Relaxed structures: MoSeS on SnS

In the stack, the two sheets are strained by up to about 3% to share a cell.

The stack (Mo19S39Se19Sn20), relaxed in r2SCAN+rVV10:
97
Lattice="11.7255 0 0 -1.4725 14.7185 0 0 0 23.4376" pbc="T T F"
Sn 0.133 2.786 7.009
Sn 6.004 2.797 7.023
Sn 3.361 5.736 7.008
Sn 9.232 5.738 7.022
Sn 0.722 8.675 7.021
Sn 6.59 8.688 7.019
Sn 3.949 11.624 7.011
Sn 9.809 11.625 7.016
Sn 1.308 14.568 7.02
Sn 7.175 14.57 7.013
S 0.16 0.148 7.409
S 6.021 0.158 7.364
S 3.375 3.095 7.404
S 9.234 3.102 7.41
S 0.737 6.036 7.394
S 6.604 6.046 7.365
S 3.966 8.984 7.406
S 9.828 8.984 7.406
S 1.316 11.924 7.381
S 7.179 11.934 7.405
S 3.659 6.031 9.547
S 3.096 0.139 9.569
S 8.953 0.159 9.564
S 0.417 3.07 9.551
S 6.297 3.106 9.577
S 9.532 6.04 9.576
S 1.026 8.956 9.572
S 6.892 8.994 9.573
S 4.23 11.922 9.555
S 10.092 11.919 9.561
Sn 3.05 2.788 9.945
Sn 0.438 5.715 9.938
Sn 6.295 5.764 9.911
Sn 3.665 8.678 9.949
Sn 1.004 11.603 9.922
Sn 4.265 14.575 9.913
Sn 8.933 2.794 9.961
Sn 9.525 8.69 9.957
Sn 6.868 11.638 9.95
Sn 10.111 14.571 9.957
S 2.11 0.687 13.215
S 10.671 1.46 13.207
S 7.506 2.229 13.215
S 4.356 3.008 13.227
S 1.187 3.788 13.209
S 9.748 4.559 13.211
S 6.585 5.321 13.24
S 3.42 6.108 13.214
S 0.251 6.895 13.226
S 8.814 7.649 13.217
S 5.654 8.423 13.209
S 2.484 9.214 13.223
S -0.666 9.985 13.213
S 7.901 10.745 13.212
S 4.73 11.529 13.211
S 1.57 12.318 13.24
S 10.129 13.082 13.213
S 6.957 13.853 13.206
S 3.785 14.629 13.245
Mo 0.307 0.176 14.738
Mo 8.872 0.944 14.735
Mo 2.548 2.5 14.741
Mo 11.11 3.272 14.734
Mo 7.951 4.038 14.746
Mo 1.616 5.6 14.738
Mo 10.18 6.369 14.744
Mo 7.016 7.14 14.747
Mo 3.853 7.922 14.739
Mo 9.258 9.464 14.74
Mo 6.095 10.238 14.733
Mo 2.93 11.021 14.747
Mo -0.234 11.794 14.746
Mo 8.325 12.564 14.731
Mo 5.163 13.34 14.742
Mo 5.711 1.721 14.755
Mo 4.781 4.819 14.75
Mo 0.69 8.7 14.751
Mo 1.994 14.122 14.765
Se 2.098 0.695 16.443
Se 10.671 1.461 16.429
Se 7.518 2.229 16.441
Se 4.343 3.009 16.444
Se 1.183 3.787 16.43
Se 9.752 4.555 16.436
Se 6.583 5.328 16.443
Se 3.414 6.113 16.435
Se 0.254 6.884 16.44
Se 8.817 7.656 16.438
Se 5.653 8.433 16.433
Se 2.495 9.209 16.44
Se -0.675 9.985 16.441
Se 7.893 10.755 16.428
Se 4.736 11.526 16.435
Se 1.563 12.302 16.449
Se 10.122 13.082 16.431
Se 6.967 13.851 16.43
Se 3.804 14.626 16.45
